Relaxed structures: Im-3m Mo(110) on Pnma SrSnO3(010)

9 cells of Mo(110) on 2 of SrSnO3(010), with [1-1-1] along [101]; the film is strained by +4.9% and −1.1% in the plane and −1.5% along its normal. The learned potential PET-MAD placed the film on the substrate, for up to three pairs of terminations. DFT then relaxed up to 6 Å on each side of the interface, with the rest of the substrate held and the rest of the film rigid, and the same atoms of each slab alone.

The interface (Mo54O60Sn20Sr20), relaxed in r2SCAN+rVV10:
154
Lattice="5.7181 5.7189 0 -5.7181 5.7189 0 0 0 44.8" pbc="T T F"
O 2.564 2.946 6.56
O -5.422 5.806 6.559
O 0.296 5.806 6.559
O 2.564 8.664 6.56
Sr 0.093 2.667 6.734
Sr -2.945 5.524 6.735
Sr 2.773 5.524 6.735
Sr 0.093 8.386 6.734
O -1.177 4.031 8.355
O -1.682 6.889 8.359
O 4.036 6.889 8.359
O -1.177 9.75 8.355
Sn -0.009 5.705 8.572
Sn -2.849 8.565 8.573
Sn 2.87 8.565 8.573
Sn -0.009 11.425 8.572
O 1.186 1.665 8.852
O -4.045 4.523 8.85
O 1.673 4.523 8.85
O 1.186 7.384 8.852
O -2.487 2.777 10.602
Sr 0.024 3.024 10.629
O -0.372 5.635 10.601
O 5.347 5.635 10.601
Sr -2.881 5.88 10.63
Sr 2.837 5.88 10.63
O -2.487 8.496 10.602
Sr 0.023 8.742 10.629
O 1.242 1.615 12.341
O -4.101 4.475 12.341
O 1.617 4.475 12.341
O 1.242 7.334 12.341
Sn 0 0 12.623
Sn -2.859 2.859 12.623
Sn 2.859 2.86 12.623
Sn 0 5.719 12.623
O -1.242 4.103 12.905
O -1.617 6.963 12.905
O 4.101 6.963 12.905
O -1.242 9.822 12.905
Sr -0.029 2.712 14.644
O 2.479 2.93 14.644
Sr -2.83 5.571 14.644
Sr 2.888 5.571 14.644
O -5.338 5.79 14.644
O 0.38 5.79 14.644
Sr -0.029 8.431 14.644
O 2.479 8.649 14.644
O -1.242 4.103 16.382
O -1.617 6.963 16.382
O 4.101 6.963 16.382
O -1.242 9.822 16.382
Sn 0 0 16.664
Sn -2.859 2.859 16.664
Sn 2.859 2.86 16.664
Sn 0 5.719 16.664
O 1.242 1.615 16.946
O -4.101 4.475 16.946
O 1.617 4.475 16.946
O 1.242 7.334 16.946
O -2.479 2.789 18.684
Sr 0.029 3.007 18.684
O -0.38 5.648 18.684
O 5.338 5.648 18.684
Sr -2.888 5.867 18.684
Sr 2.83 5.867 18.684
O -2.479 8.508 18.684
Sr 0.029 8.726 18.684
O 1.274 1.586 20.414
O -4.124 4.447 20.387
O 1.576 4.452 20.411
O 1.272 7.307 20.383
Sn 2.848 2.87 20.705
Sn -5.705 5.713 20.705
Sn 0.011 5.737 20.713
Sn 2.843 8.576 20.706
O -1.288 4.155 20.948
O -1.573 7.018 20.955
O 4.146 7.006 20.952
O -1.287 9.869 20.956
Sr -0.006 2.74 22.552
Sr -2.831 5.605 22.569
Sr 2.907 5.593 22.615
O 2.407 2.961 22.743
O -5.239 5.7 22.742
Sr -0.085 8.488 22.65
O 2.354 8.606 22.747
O 0.469 5.846 22.772
O -1.364 4.206 24.015
O 4.308 7.065 24.042
O -1.591 7.089 24.148
O -1.384 9.951 24.233
Sn -2.618 2.791 24.718
Sn -0.262 5.696 24.767
Sn 5.575 5.708 24.813
Sn -2.751 8.585 24.841
O 2.226 6.138 26.311
O 0.718 8.759 26.277
O -0.005 2.96 26.392
O -2.867 5.075 26.361
Mo 1.848 3.204 27.405
Mo -1.453 3.982 27.395
Mo -4.67 4.685 27.448
Mo 2.322 7.811 27.441
Mo 3.595 5.247 27.508
Mo 0.498 5.833 27.511
Mo -0.197 1.362 27.587
Mo -2.671 6.607 27.602
Mo -0.796 8.465 27.556
Mo -1.785 1.792 29.629
Mo 2.052 5.571 29.65
Mo 0.751 8.132 29.641
Mo 0.122 3.678 29.662
Mo -3.063 4.328 29.656
Mo -1.146 6.203 29.652
Mo -4.321 6.879 29.651
Mo -2.413 8.783 29.724
Mo -0.494 10.634 29.709
Mo 2.355 7.812 31.849
Mo -0.192 1.469 31.864
Mo 1.726 3.375 31.857
Mo -1.449 4.001 31.861
Mo -4.634 4.642 31.852
Mo 3.635 5.293 31.87
Mo 0.452 5.908 31.86
Mo -2.72 6.539 31.862
Mo -0.828 8.438 31.877
Mo -1.774 1.781 34.049
Mo 0.132 3.688 34.049
Mo -3.045 4.323 34.049
Mo 2.038 5.594 34.049
Mo -1.139 6.229 34.049
Mo -4.315 6.865 34.049
Mo 0.767 8.136 34.049
Mo -2.409 8.771 34.049
Mo -0.503 10.677 34.049
Mo -0.19 1.466 36.248
Mo 1.716 3.372 36.248
Mo -1.46 4.008 36.248
Mo -4.637 4.643 36.248
Mo 3.623 5.278 36.248
Mo 0.446 5.914 36.248
Mo -2.731 6.549 36.248
Mo 2.352 7.82 36.248
Mo -0.825 8.456 36.248
Mo -1.776 1.782 38.322
Mo 0.13 3.688 38.322
Mo -3.046 4.324 38.322
Mo 2.036 5.594 38.322
Mo -1.141 6.23 38.322
Mo -4.317 6.865 38.322
Mo 0.766 8.136 38.322
Mo -2.411 8.771 38.322
Mo -0.505 10.678 38.322

The strained slab of Im-3m Mo(110) alone (Mo54), relaxed in r2SCAN+rVV10:
54
Lattice="5.7181 5.7189 0 -5.7181 5.7189 0 0 0 24" pbc="T T F"
Mo -0.207 1.494 6.629
Mo 1.699 3.4 6.629
Mo -1.478 4.035 6.629
Mo -4.655 4.671 6.629
Mo 3.605 5.306 6.629
Mo 0.428 5.942 6.629
Mo -2.749 6.577 6.629
Mo 2.334 7.848 6.629
Mo -0.843 8.484 6.629
Mo -1.796 1.81 8.69
Mo 0.11 3.717 8.69
Mo -3.067 4.352 8.69
Mo 2.016 5.623 8.69
Mo -1.161 6.258 8.69
Mo -4.338 6.894 8.69
Mo 0.745 8.165 8.69
Mo -2.431 8.8 8.69
Mo -0.525 10.707 8.69
Mo -0.208 1.494 10.892
Mo 1.698 3.4 10.892
Mo -1.479 4.035 10.892
Mo -4.655 4.671 10.892
Mo 3.604 5.306 10.892
Mo 0.427 5.942 10.892
Mo -2.749 6.577 10.892
Mo 2.333 7.848 10.892
Mo -0.843 8.483 10.892
Mo -1.797 1.812 13.086
Mo 0.109 3.718 13.086
Mo -3.068 4.354 13.086
Mo 2.015 5.625 13.086
Mo -1.162 6.26 13.086
Mo -4.338 6.895 13.086
Mo 0.744 8.166 13.086
Mo -2.433 8.802 13.086
Mo -0.526 10.708 13.086
Mo -0.213 1.496 15.284
Mo 1.693 3.402 15.284
Mo -1.484 4.038 15.284
Mo -4.66 4.673 15.284
Mo 3.599 5.309 15.284
Mo 0.422 5.944 15.284
Mo -2.754 6.58 15.284
Mo 2.329 7.851 15.284
Mo -0.848 8.486 15.284
Mo -1.799 1.812 17.358
Mo 0.107 3.719 17.358
Mo -3.07 4.354 17.358
Mo 2.013 5.625 17.358
Mo -1.164 6.26 17.358
Mo -4.34 6.896 17.358
Mo 0.742 8.167 17.358
Mo -2.434 8.802 17.358
Mo -0.528 10.708 17.358
